Relaxed crystal structures

Ge2SiAs3 (C2/m), relaxed in r2SCAN+rVV10:
{"group": "C2/m", "cell": {"a": 16.034, "b": 3.742, "c": 9.574, "beta": 103.7}, "sites": [["Ge", "4i", 0.0687, 0, 0.0893], ["Ge", "4i", 0.2594, 0, 0.7053], ["Si", "4i", 0.3713, 0, 0.5794], ["As", "4i", 0.038, 0, 0.3321], ["As", "4i", 0.3415, 0, 0.3247], ["As", "4i", 0.3421, 0, 0.9556]]}

Sr3SiCl2 (Immm), relaxed in r2SCAN+rVV10:
{"group": "Immm", "cell": {"a": 4.531, "b": 6.14, "c": 13.217}, "sites": [["Sr", "2a", 0, 0, 0], ["Sr", "4i", 0, 0, 0.3467], ["Si", "2d", 0.5, 0, 0.5], ["Cl", "4j", 0.5, 0, 0.1731]]}

Tl2SiS3 (P-1), relaxed in r2SCAN+rVV10:
{"group": "P-1", "cell": {"a": 6.556, "b": 6.68, "c": 8.333, "alpha": 68.24, "beta": 90.84, "gamma": 68.42}, "sites": [["Tl", "2i", 0.0595, 0.1114, 0.1713], ["Tl", "2i", 0.3112, 0.2575, 0.6099], ["Si", "2i", 0.4538, 0.4319, 0.1788], ["S", "2i", 0.1281, 0.5082, 0.2268], ["S", "2i", 0.2999, 0.7475, 0.5981], ["S", "2i", 0.4791, 0.7508, 0.9963]]}
